Relaxed structures from a DFT study of the bcc Mo(110) / 4 atomic planes of W2N (fcc metal with ordered N in half of its octahedral holes)(001) / bcc Mo(110) junction

They can include metastable forms and reference structures, such as a clean host or a free molecule. Learned potentials proposed many of the starting structures, and made any amorphous part.

The stack (Mo80N12W24), relaxed in r2SCAN under constraints:
116
Lattice="4.4 0 0 0 12.6904 0 0 0 42" pbc="T T F"
Mo 2.2 0 6.5
Mo 0 1.586 6.5
Mo 2.2 3.173 6.5
Mo 0 4.759 6.5
Mo 2.2 6.345 6.5
Mo 0 7.931 6.5
Mo 2.2 9.518 6.5
Mo 0 11.104 6.5
Mo 0 0 8.737
Mo 2.2 1.586 8.737
Mo 0 3.173 8.737
Mo 2.2 4.759 8.737
Mo 0 6.345 8.737
Mo 2.2 7.931 8.737
Mo 0 9.518 8.737
Mo 2.2 11.104 8.737
Mo 2.188 3.173 10.919
Mo 0 4.78 10.925
Mo 4.393 1.567 10.957
Mo 2.204 6.382 10.966
Mo 0.005 7.961 11.017
Mo 2.206 9.532 11.015
Mo 0.003 11.098 11.019
Mo 2.196 12.667 10.997
Mo 4.36 3.161 13.06
Mo 2.202 4.815 13.081
Mo 2.186 1.509 13.163
Mo 0.015 6.381 13.212
Mo 2.213 7.935 13.314
Mo 0.011 9.511 13.305
Mo 2.207 11.09 13.315
Mo 4.394 12.678 13.277
Mo 2.143 3.168 15.048
Mo 0.035 4.753 15.287
Mo 4.362 1.745 15.484
Mo 2.235 6.232 15.482
Mo 2.188 0.091 15.625
Mo 0.032 7.878 15.592
Mo 2.225 9.536 15.576
Mo 0.018 11.158 15.613
W 2.891 3.614 17.354
N 4.277 2.217 17.537
W 2.253 7.782 17.646
N 2.23 0.401 17.731
W 0.015 0.226 17.782
W 0.12 5.637 17.755
N 0.034 7.624 17.941
W 0.04 9.635 17.921
W 2.252 11.044 17.889
N 2.274 3.041 19.296
W 2.194 5.302 19.303
W 0.131 2.922 19.521
W 2.085 0.957 19.711
N 2.287 7.353 19.717
N 2.243 11.499 20.007
W 0.09 7.464 20.093
W 0.112 11.335 20.113
W 2.094 9.391 20.175
W 0.068 5.043 21.388
N 2.247 5.121 21.383
W 0.016 1.027 21.522
W 2.352 3.056 21.465
N 2.246 0.905 21.772
W 2.379 7.112 21.799
W 2.527 11.444 22.049
N 2.328 9.399 22.342
W 0.093 9.43 22.375
W 0.06 3.35 23.615
W 2.238 4.93 23.645
N 0.072 1.24 23.68
W 0.009 6.568 23.738
W 2.248 1.596 23.817
W 0.2 11.819 23.859
N 2.29 12.173 23.963
W 2.093 8.222 24.067
N 0.758 9.869 24.483
Mo 0.042 1.482 25.879
Mo 2.232 3.192 25.931
Mo 0.021 4.765 25.914
Mo 2.204 6.345 26.025
Mo 4.341 7.955 26.03
Mo 2.263 12.54 26.033
Mo 2.171 9.541 26.249
Mo 4.381 10.969 26.243
Mo 2.225 1.586 28.195
Mo 0.021 3.158 28.203
Mo 2.214 4.74 28.212
Mo 0.019 0.028 28.29
Mo 0.001 6.316 28.258
Mo 2.19 7.898 28.315
Mo 4.394 9.475 28.395
Mo 2.197 11.111 28.364
Mo 2.216 0.004 30.524
Mo 0.017 1.584 30.487
Mo 2.213 3.159 30.486
Mo 0.011 4.731 30.494
Mo 2.208 6.3 30.516
Mo 0.001 7.892 30.528
Mo 2.205 9.493 30.566
Mo 0.009 11.092 30.557
Mo 2.21 1.571 32.758
Mo 0.01 3.157 32.758
Mo 2.21 4.744 32.758
Mo 0.01 6.33 32.758
Mo 2.21 7.916 32.758
Mo 0.01 9.502 32.758
Mo 2.21 11.089 32.758
Mo 0.01 12.675 32.758
Mo 0.01 1.571 34.995
Mo 2.21 3.157 34.995
Mo 0.01 4.744 34.995
Mo 2.21 6.33 34.995
Mo 0.01 7.916 34.995
Mo 2.21 9.502 34.995
Mo 0.01 11.089 34.995
Mo 2.21 12.675 34.995

The stack (Mo80N12W24), relaxed in r2SCAN under constraints:
116
Lattice="4.4 0 0 0 12.6904 0 0 0 42" pbc="T T F"
Mo 2.2 0 6.5
Mo 0 1.586 6.5
Mo 2.2 3.173 6.5
Mo 0 4.759 6.5
Mo 2.2 6.345 6.5
Mo 0 7.931 6.5
Mo 2.2 9.518 6.5
Mo 0 11.104 6.5
Mo 0 0 8.737
Mo 2.2 1.586 8.737
Mo 0 3.173 8.737
Mo 2.2 4.759 8.737
Mo 0 6.345 8.737
Mo 2.2 7.931 8.737
Mo 0 9.518 8.737
Mo 2.2 11.104 8.737
Mo 2.201 3.173 10.926
Mo 0 4.764 10.928
Mo 4.399 1.564 10.973
Mo 2.2 6.371 10.969
Mo 4.4 7.958 10.999
Mo 2.201 9.528 11.006
Mo 4.398 11.1 11.01
Mo 2.2 12.67 11.001
Mo 0.003 3.16 13.091
Mo 2.197 4.772 13.096
Mo 2.198 1.562 13.191
Mo 0 6.374 13.191
Mo 2.201 7.939 13.274
Mo 0.001 9.517 13.297
Mo 2.195 11.105 13.304
Mo 4.398 12.689 13.288
Mo 2.204 3.236 15.218
Mo 0.012 4.724 15.244
Mo 4.386 1.668 15.404
Mo 2.209 6.289 15.395
Mo 2.197 0.075 15.578
Mo 0.005 7.868 15.551
Mo 2.206 9.526 15.574
Mo 4.38 11.11 15.6
W 2.114 2.372 17.619
W 2.247 7.696 17.625
N 2.096 0.337 17.687
W 4.37 0.288 17.728
W 0.168 5.542 17.652
N 3.388 3.962 17.804
N 0.068 7.533 17.935
W 0.007 9.566 17.9
W 2.162 10.987 17.886
W 2.271 5.073 19.186
W 4.389 3.021 19.408
N 2.079 2.949 19.644
W 2.471 0.81 19.727
N 2.248 7.194 19.675
N 2.198 11.408 19.989
W 0.018 7.396 20.068
W 2.378 9.287 20.132
W 4.362 11.266 20.07
N 2.212 5.008 21.26
W 0.023 4.973 21.352
W 0.064 0.976 21.555
W 2.113 2.989 21.694
N 2.226 0.831 21.773
W 2.164 6.979 21.756
W 1.925 11.348 22.039
N 2.155 9.318 22.314
W 4.377 9.328 22.336
W 4.395 3.249 23.649
N 4.392 1.126 23.706
W 2.232 4.862 23.696
W 0.054 6.47 23.714
W 4.257 11.707 23.844
W 2.226 1.461 23.852
W 2.35 8.134 24.029
N 2.177 12.035 23.959
N 3.72 9.73 24.495
Mo 0.028 1.398 25.905
Mo 0.044 4.695 25.933
Mo 2.232 3.104 25.95
Mo 2.254 6.271 26.019
Mo 0.107 7.898 25.996
Mo 2.202 12.437 26.045
Mo 2.278 9.447 26.237
Mo 0.074 10.878 26.24
Mo 2.235 1.497 28.208
Mo 0.039 3.07 28.213
Mo 2.246 4.659 28.22
Mo 0.058 6.23 28.258
Mo 2.264 7.81 28.301
Mo 0.039 12.629 28.295
Mo 0.061 9.386 28.393
Mo 2.259 11.02 28.363
Mo 0.043 1.498 30.492
Mo 2.245 3.072 30.492
Mo 0.047 4.647 30.496
Mo 2.251 6.216 30.517
Mo 0.056 7.806 30.527
Mo 2.243 12.607 30.528
Mo 2.252 9.406 30.567
Mo 0.049 11.005 30.558
Mo 2.248 1.484 32.76
Mo 0.048 3.07 32.76
Mo 2.248 4.657 32.76
Mo 0.048 6.243 32.76
Mo 2.248 7.829 32.76
Mo 0.048 9.416 32.76
Mo 2.248 11.002 32.76
Mo 0.048 12.588 32.76
Mo 0.048 1.484 34.997
Mo 2.248 3.07 34.997
Mo 0.048 4.657 34.997
Mo 2.248 6.243 34.997
Mo 0.048 7.829 34.997
Mo 2.248 9.416 34.997
Mo 0.048 11.002 34.997
Mo 2.248 12.588 34.997

The stack (Mo80N12W24), relaxed in r2SCAN under constraints:
116
Lattice="4.4 0 0 0 12.6904 0 0 0 42" pbc="T T F"
Mo 2.2 0 6.5
Mo 0 1.586 6.5
Mo 2.2 3.173 6.5
Mo 0 4.759 6.5
Mo 2.2 6.345 6.5
Mo 0 7.931 6.5
Mo 2.2 9.518 6.5
Mo 0 11.104 6.5
Mo 0 0 8.737
Mo 2.2 1.586 8.737
Mo 0 3.173 8.737
Mo 2.2 4.759 8.737
Mo 0 6.345 8.737
Mo 2.2 7.931 8.737
Mo 0 9.518 8.737
Mo 2.2 11.104 8.737
Mo 2.201 3.153 10.922
Mo 0.013 4.761 10.918
Mo 4.396 1.548 10.967
Mo 2.206 6.368 10.956
Mo 0.004 7.958 10.995
Mo 2.196 9.526 11.023
Mo 4.393 11.092 11.017
Mo 2.194 12.66 11.018
Mo 0.001 3.115 13.076
Mo 2.243 4.771 13.057
Mo 2.187 1.547 13.205
Mo 0.013 6.428 13.158
Mo 2.204 7.948 13.275
Mo 4.392 9.53 13.327
Mo 2.186 11.108 13.311
Mo 4.388 12.686 13.317
Mo 0.064 4.769 15.043
Mo 2.174 3.19 15.27
Mo 4.367 1.713 15.472
Mo 2.233 6.204 15.479
Mo 2.166 0.061 15.604
Mo 0.001 7.829 15.627
Mo 2.182 9.468 15.634
Mo 4.372 11.069 15.589
W 3.689 4.355 17.337
N 2.281 5.743 17.524
W 4.35 0.138 17.643
W 2.058 2.306 17.713
N 4.364 7.526 17.739
W 2.172 7.728 17.83
N 2.157 0.305 17.895
W 4.359 9.56 17.911
W 2.16 10.968 17.946
W 4.355 2.642 19.253
N 4.322 4.922 19.278
W 2.035 4.981 19.471
N 4.304 0.637 19.714
W 0.034 7.022 19.743
W 4.374 11.22 20.03
W 2.121 0.488 20.058
W 2.131 9.197 20.198
N 4.334 9.124 20.305
N 4.341 2.787 21.321
W 2.103 2.885 21.327
W 4.244 4.852 21.439
W 2.136 6.784 21.467
W 4.307 0.786 21.797
N 4.319 7.01 21.824
W 2.169 11.314 21.965
N 4.351 11.089 22.137
W 4.162 9.015 22.464
W 2.117 1.223 23.617
W 4.307 2.933 23.586
W 2.098 4.448 23.561
N 2.041 6.485 23.611
W 4.268 6.301 23.823
W 1.991 8.467 23.829
N 2.148 11.895 23.98
W 4.392 12.038 24.037
N 0.526 9.746 24.585
Mo 4.225 8.037 25.806
Mo 4.319 1.425 25.908
Mo 2.098 3.009 25.857
Mo 4.289 4.599 25.895
Mo 2.069 6.292 25.875
Mo 2.146 12.488 26.002
Mo 2.054 9.469 26.214
Mo 4.266 10.899 26.3
Mo 4.266 6.227 28.134
Mo 2.096 1.51 28.211
Mo 4.29 3.079 28.152
Mo 2.083 4.659 28.151
Mo 2.06 7.789 28.194
Mo 4.289 12.632 28.289
Mo 4.265 9.372 28.358
Mo 2.067 11.03 28.361
Mo 2.084 3.079 30.44
Mo 4.28 4.657 30.43
Mo 2.076 6.218 30.443
Mo 4.286 1.513 30.468
Mo 4.272 7.802 30.47
Mo 2.073 9.406 30.521
Mo 4.278 11.009 30.528
Mo 2.086 12.609 30.487
Mo 2.08 1.487 32.713
Mo 4.28 3.073 32.713
Mo 2.08 4.659 32.713
Mo 4.28 6.245 32.713
Mo 2.08 7.832 32.713
Mo 4.28 9.418 32.713
Mo 2.08 11.004 32.713
Mo 4.28 12.591 32.713
Mo 4.28 1.487 34.95
Mo 2.08 3.073 34.95
Mo 4.28 4.659 34.95
Mo 2.08 6.245 34.95
Mo 4.28 7.832 34.95
Mo 2.08 9.418 34.95
Mo 4.28 11.004 34.95
Mo 2.08 12.591 34.95

The stack (Mo79N12W24), relaxed in r2SCAN under constraints:
115
Lattice="4.4 0 0 0 12.6904 0 0 0 42" pbc="T T F"
Mo 2.2 0 6.5
Mo 0 1.586 6.5
Mo 2.2 3.173 6.5
Mo 0 4.759 6.5
Mo 2.2 6.345 6.5
Mo 0 7.931 6.5
Mo 2.2 9.518 6.5
Mo 0 11.104 6.5
Mo 0 0 8.737
Mo 2.2 1.586 8.737
Mo 0 3.173 8.737
Mo 2.2 4.759 8.737
Mo 0 6.345 8.737
Mo 2.2 7.931 8.737
Mo 0 9.518 8.737
Mo 2.2 11.104 8.737
Mo 2.197 3.16 10.946
Mo 4.399 4.75 10.947
Mo 2.202 6.353 10.943
Mo 4.398 1.576 10.999
Mo 0.003 7.933 10.972
Mo 2.202 9.522 10.992
Mo 0 11.109 10.992
Mo 2.2 12.688 11.009
Mo 2.197 4.759 13.09
Mo 2.195 1.585 13.238
Mo 4.39 3.191 13.194
Mo 0.007 6.341 13.195
Mo 2.206 7.938 13.166
Mo 0.003 9.503 13.236
Mo 2.203 11.112 13.239
Mo 0.002 0.001 13.281
Mo 2.23 6.217 15.251
Mo 2.168 3.386 15.356
Mo 2.198 0.038 15.522
Mo 4.387 1.776 15.462
Mo 0.019 7.744 15.46
Mo 2.209 9.404 15.51
Mo 0.005 10.959 15.458
W 4.313 4.157 16.748
N 2.285 5.261 16.998
W 0.002 0.001 17.483
W 2.202 2.167 17.547
N 0.009 7.312 17.511
W 2.217 7.491 17.64
N 2.206 0.155 17.726
W 0.001 9.351 17.74
W 2.207 10.802 17.783
N 0.033 4.767 18.849
W 0.017 2.551 18.93
W 2.203 4.796 19.012
N 4.398 0.521 19.512
W 0.059 6.789 19.478
W 0.043 11.056 19.802
W 2.2 0.317 19.864
N 0.011 8.949 20.045
W 2.197 9.007 19.954
N 4.397 2.656 21.001
W 2.2 2.764 21.031
W 4.377 4.702 21.128
W 2.226 6.545 21.162
W 4.397 0.68 21.567
N 0.004 6.842 21.559
W 2.245 11.143 21.73
N 0.029 10.905 21.901
W 4.249 8.839 22.211
W 2.193 1.075 23.33
W 4.388 2.804 23.322
W 2.182 4.291 23.283
N 2.142 6.318 23.304
W 4.355 6.133 23.548
W 2.078 8.289 23.549
N 2.226 11.747 23.721
W 0.07 11.874 23.772
N 0.62 9.571 24.329
Mo 4.321 7.86 25.541
Mo 0.002 1.276 25.626
Mo 2.182 2.853 25.594
Mo 4.375 4.447 25.624
Mo 2.155 6.133 25.615
Mo 2.232 12.335 25.734
Mo 2.148 9.305 25.941
Mo 4.356 10.738 26.032
Mo 2.183 1.352 27.937
Mo 4.376 2.92 27.885
Mo 2.17 4.501 27.878
Mo 4.355 6.066 27.87
Mo 2.151 7.629 27.924
Mo 4.376 12.472 28.02
Mo 4.357 9.21 28.087
Mo 2.156 10.87 28.09
Mo 4.374 1.354 30.197
Mo 2.172 2.92 30.172
Mo 4.368 4.498 30.16
Mo 2.165 6.059 30.176
Mo 4.361 7.644 30.2
Mo 2.174 12.449 30.219
Mo 2.163 9.248 30.25
Mo 4.368 10.851 30.256
Mo 2.169 1.328 32.443
Mo 4.369 2.914 32.443
Mo 2.169 4.5 32.443
Mo 4.369 6.086 32.443
Mo 2.169 7.673 32.443
Mo 4.369 9.259 32.443
Mo 2.169 10.845 32.443
Mo 4.369 12.432 32.443
Mo 4.369 1.328 34.68
Mo 2.169 2.914 34.68
Mo 4.369 4.5 34.68
Mo 2.169 6.086 34.68
Mo 4.369 7.673 34.68
Mo 2.169 9.259 34.68
Mo 4.369 10.845 34.68
Mo 2.169 12.432 34.68

The stack (Mo78N12W24), relaxed in r2SCAN under constraints:
114
Lattice="4.4 0 0 0 12.6904 0 0 0 42" pbc="T T F"
Mo 2.2 0 6.5
Mo 0 1.586 6.5
Mo 2.2 3.173 6.5
Mo 0 4.759 6.5
Mo 2.2 6.345 6.5
Mo 0 7.931 6.5
Mo 2.2 9.518 6.5
Mo 0 11.104 6.5
Mo 0 0 8.737
Mo 2.2 1.586 8.737
Mo 0 3.173 8.737
Mo 2.2 4.759 8.737
Mo 0 6.345 8.737
Mo 2.2 7.931 8.737
Mo 0 9.518 8.737
Mo 2.2 11.104 8.737
Mo 2.2 3.169 10.947
Mo 0.007 4.762 10.925
Mo 2.191 0 11.002
Mo 4.395 1.569 10.968
Mo 2.208 6.355 10.971
Mo 0.004 7.937 11.002
Mo 2.201 9.527 10.991
Mo 4.395 11.105 10.991
Mo 0.003 3.152 13.111
Mo 2.224 4.731 13.148
Mo 4.373 0.011 13.244
Mo 2.185 1.569 13.238
Mo 0.023 6.36 13.17
Mo 4.397 9.519 13.241
Mo 2.178 11.091 13.239
Mo 2.209 7.91 13.272
Mo 0.057 4.579 15.212
Mo 2.246 6.129 15.39
Mo 2.114 0.157 15.507
Mo 4.282 1.747 15.479
Mo 0.024 7.821 15.516
Mo 2.193 9.557 15.456
Mo 4.369 11.141 15.493
W 2.346 3.513 16.806
N 2.771 1.482 16.94
N 0.268 3.354 16.962
W 0.066 5.577 17.545
W 2.232 7.75 17.531
W 4.308 0.201 17.672
W 4.394 9.641 17.727
W 2.174 11.166 17.727
N 0.03 7.597 17.753
N 2.302 3.088 18.934
W 2.251 5.292 19.002
W 2.153 0.919 19.098
W 0.099 3.096 19.073
N 2.287 7.296 19.66
W 2.192 9.416 19.739
N 2.189 11.505 19.817
W 0.075 7.465 19.903
W 0.023 11.342 19.878
W 0.026 1.12 20.967
W 0.075 4.997 20.992
W 2.306 3.072 21.132
N 2.313 5.16 21.053
N 2.214 0.952 21.208
W 2.346 7.266 21.77
W 0 9.443 21.796
N 2.197 9.435 21.936
W 2.247 11.638 21.868
N 0.067 1.253 23.117
W 0.105 3.297 23.142
W 2.326 4.823 23.143
W 0.192 6.549 23.197
W 2.267 1.406 23.337
W 0.031 11.924 23.325
N 1.729 7.829 23.93
N 4.23 9.701 23.908
W 2.154 9.859 24.064
Mo 0.077 1.477 25.355
Mo 2.308 3.213 25.413
Mo 0.131 4.797 25.376
Mo 2.387 6.504 25.362
Mo 0.218 8.092 25.392
Mo 2.256 12.477 25.48
Mo 0.047 10.925 25.658
Mo 2.291 1.566 27.598
Mo 0.105 3.175 27.628
Mo 2.324 4.747 27.63
Mo 0.128 6.357 27.626
Mo 2.315 7.916 27.633
Mo 0.079 0.016 27.7
Mo 2.278 11.079 27.722
Mo 0.099 9.499 27.759
Mo 2.293 0.011 29.899
Mo 0.096 1.593 29.868
Mo 2.301 3.183 29.879
Mo 0.106 4.76 29.879
Mo 2.31 6.347 29.868
Mo 0.106 7.915 29.903
Mo 2.302 9.515 29.923
Mo 0.094 11.109 29.945
Mo 0.101 0.001 32.134
Mo 2.301 1.587 32.134
Mo 0.101 3.174 32.134
Mo 2.301 4.76 32.134
Mo 0.101 6.346 32.134
Mo 2.301 7.933 32.134
Mo 0.101 9.519 32.134
Mo 2.301 11.105 32.134
Mo 2.301 0.001 34.371
Mo 0.101 1.587 34.371
Mo 2.301 3.174 34.371
Mo 0.101 4.76 34.371
Mo 2.301 6.346 34.371
Mo 0.101 7.933 34.371
Mo 2.301 9.519 34.371
Mo 0.101 11.105 34.371

The stack (Mo80N12W24), relaxed in r2SCAN under constraints:
116
Lattice="4.4 0 0 0 12.6904 0 0 0 42" pbc="T T F"
Mo 2.2 0 6.5
Mo 0 1.586 6.5
Mo 2.2 3.173 6.5
Mo 0 4.759 6.5
Mo 2.2 6.345 6.5
Mo 0 7.931 6.5
Mo 2.2 9.518 6.5
Mo 0 11.104 6.5
Mo 0 0 8.737
Mo 2.2 1.586 8.737
Mo 0 3.173 8.737
Mo 2.2 4.759 8.737
Mo 0 6.345 8.737
Mo 2.2 7.931 8.737
Mo 0 9.518 8.737
Mo 2.2 11.104 8.737
Mo 2.191 0.018 10.946
Mo 2.19 9.501 10.944
Mo 4.384 11.105 10.93
Mo 0.001 1.614 10.969
Mo 2.211 3.189 11.019
Mo 0.012 4.759 11.013
Mo 2.211 6.329 11.02
Mo 0.001 7.905 10.968
Mo 4.373 0.019 13.145
Mo 4.369 9.5 13.143
Mo 2.148 11.104 13.075
Mo 2.207 1.605 13.209
Mo 2.205 7.913 13.206
Mo 0.029 3.18 13.32
Mo 2.233 4.76 13.332
Mo 0.028 6.337 13.318
Mo 4.281 11.105 15.212
Mo 0.014 1.461 15.415
Mo 0.008 8.059 15.406
Mo 2.119 9.613 15.367
Mo 2.127 12.602 15.366
Mo 2.275 3.093 15.6
Mo 0.079 4.763 15.629
Mo 2.272 6.431 15.6
N 2.9 11.056 17.084
W 0.844 11.126 17.602
W 0.187 2.78 17.661
W 0.187 6.762 17.661
W 2.48 0.722 17.781
W 2.474 8.825 17.791
N 2.368 2.712 17.864
W 2.417 4.77 17.877
N 2.372 6.826 17.864
W 0.281 0.562 19.432
W 0.287 8.977 19.436
W 2.622 11.116 19.522
W 0.18 4.77 19.612
N 0.275 11.114 19.62
N 0.386 2.662 19.826
N 0.383 6.877 19.826
W 2.554 2.742 19.981
W 2.554 6.793 19.978
W 2.543 0.448 21.385
W 2.541 9.088 21.387
N 0.312 0.529 21.538
N 0.311 9.004 21.541
N 0.421 4.767 21.745
W 2.474 4.765 21.843
W 0.516 11.111 21.753
W 0.413 2.629 21.932
W 0.411 6.904 21.931
N 2.726 0.478 23.5
N 2.726 9.055 23.503
W 2.679 11.112 23.488
W 2.618 2.471 23.582
W 2.621 7.058 23.578
W 0.509 0.412 23.704
W 0.509 9.119 23.705
W 4.252 4.762 23.763
N 2.198 4.789 24.283
Mo 0.617 11.115 25.737
Mo 2.822 0.094 25.766
Mo 2.824 9.446 25.764
Mo 0.683 1.725 25.953
Mo 2.971 3.276 25.999
Mo 2.976 6.264 25.999
Mo 0.687 7.817 25.958
Mo 0.815 4.771 26.154
Mo 0.667 0.004 28.047
Mo 0.668 9.538 28.047
Mo 2.863 11.116 28.034
Mo 2.889 1.579 28.158
Mo 0.724 3.166 28.221
Mo 0.726 6.375 28.223
Mo 2.891 7.962 28.159
Mo 2.948 4.771 28.291
Mo 2.885 9.547 30.346
Mo 2.885 12.686 30.347
Mo 0.694 1.571 30.397
Mo 2.905 3.167 30.421
Mo 0.712 4.771 30.436
Mo 2.906 6.375 30.422
Mo 0.695 7.971 30.398
Mo 0.684 11.116 30.354
Mo 0.696 0.012 32.63
Mo 2.896 1.599 32.63
Mo 0.696 3.185 32.63
Mo 2.896 4.771 32.63
Mo 0.696 6.358 32.63
Mo 2.896 7.944 32.63
Mo 0.696 9.53 32.63
Mo 2.896 11.117 32.63
Mo 2.896 0.012 34.867
Mo 0.696 1.599 34.867
Mo 2.896 3.185 34.867
Mo 0.696 4.771 34.867
Mo 2.896 6.358 34.867
Mo 0.696 7.944 34.867
Mo 2.896 9.53 34.867
Mo 0.696 11.117 34.867

One of the parted halves (Mo40N12W24), relaxed in r2SCAN with the first 16 atoms held:
76
Lattice="4.4 0 0 0 12.6904 0 0 0 42" pbc="T T F"
Mo 2.2 0 6.5
Mo 0 1.586 6.5
Mo 2.2 3.173 6.5
Mo 0 4.759 6.5
Mo 2.2 6.345 6.5
Mo 0 7.931 6.5
Mo 2.2 9.518 6.5
Mo 0 11.104 6.5
Mo 0 0 8.737
Mo 2.2 1.586 8.737
Mo 0 3.173 8.737
Mo 2.2 4.759 8.737
Mo 0 6.345 8.737
Mo 2.2 7.931 8.737
Mo 0 9.518 8.737
Mo 2.2 11.104 8.737
Mo 2.19 3.173 10.92
Mo 0.002 4.78 10.927
Mo 4.393 1.569 10.955
Mo 2.206 6.382 10.968
Mo 0.008 7.96 11.017
Mo 2.207 9.53 11.017
Mo 0.003 11.098 11.018
Mo 2.195 12.667 10.996
Mo 4.36 3.163 13.062
Mo 2.207 4.817 13.085
Mo 2.184 1.513 13.158
Mo 0.019 6.382 13.215
Mo 2.217 7.933 13.316
Mo 0.014 9.506 13.311
Mo 2.208 11.087 13.315
Mo 4.393 12.675 13.272
Mo 2.142 3.17 15.052
Mo 0.042 4.757 15.29
Mo 4.359 1.743 15.466
Mo 2.244 6.242 15.497
Mo 2.185 0.088 15.613
Mo 0.039 7.882 15.59
Mo 2.228 9.524 15.585
Mo 0.019 11.149 15.61
W 2.891 3.637 17.355
N 4.278 2.217 17.512
N 2.227 0.413 17.711
W 2.266 7.79 17.676
W 0.015 0.223 17.766
W 0.147 5.64 17.764
W 0.053 9.631 17.928
W 2.263 11.049 17.883
N 0.055 7.624 17.978
N 2.3 2.994 19.286
W 2.233 5.321 19.315
W 0.181 2.869 19.463
W 2.071 0.908 19.683
N 2.301 7.346 19.796
N 2.24 11.506 20.012
W 0.096 7.443 20.124
W 0.1 11.366 20.089
W 2.116 9.405 20.164
W 0.096 4.979 21.261
N 2.29 5.121 21.401
W 2.424 3.069 21.456
W 0.067 1.012 21.622
N 2.253 0.855 21.747
W 2.354 7.183 21.908
W 2.535 11.443 22.073
W 0.065 9.408 22.2
N 2.319 9.385 22.398
W 0.11 3.399 23.431
W 2.274 4.908 23.513
W 0.064 6.53 23.464
W 2.363 1.635 23.631
N 0.176 1.287 23.781
W 0.087 11.797 23.82
N 2.452 12.146 23.99
W 1.665 8.331 24.116
N 0.472 9.983 24.213

One of the parted halves (Mo40), relaxed in r2SCAN with the first 16 atoms held:
40
Lattice="4.4 0 0 0 12.6904 0 0 0 42" pbc="T T F"
Mo 2.21 1.571 32.758
Mo 0.01 3.157 32.758
Mo 2.21 4.744 32.758
Mo 0.01 6.33 32.758
Mo 2.21 7.916 32.758
Mo 0.01 9.502 32.758
Mo 2.21 11.089 32.758
Mo 0.01 12.675 32.758
Mo 0.01 1.571 34.995
Mo 2.21 3.157 34.995
Mo 0.01 4.744 34.995
Mo 2.21 6.33 34.995
Mo 0.01 7.916 34.995
Mo 2.21 9.502 34.995
Mo 0.01 11.089 34.995
Mo 2.21 12.675 34.995
Mo 0.01 1.571 26.141
Mo 2.211 3.159 26.141
Mo 0.011 4.744 26.142
Mo 2.211 6.331 26.141
Mo 0.011 7.916 26.141
Mo 2.21 9.504 26.141
Mo 0.01 11.089 26.142
Mo 2.21 12.677 26.141
Mo 2.21 1.571 28.272
Mo 0.011 3.158 28.272
Mo 2.211 4.744 28.272
Mo 0.011 6.331 28.272
Mo 2.211 7.917 28.272
Mo 0.01 9.503 28.272
Mo 2.21 11.089 28.272
Mo 0.011 12.676 28.272
Mo 0.01 1.57 30.52
Mo 2.211 3.159 30.52
Mo 0.01 4.743 30.52
Mo 2.21 6.331 30.52
Mo 0.01 7.916 30.52
Mo 2.211 9.504 30.52
Mo 0.01 11.088 30.52
Mo 2.21 12.676 30.52
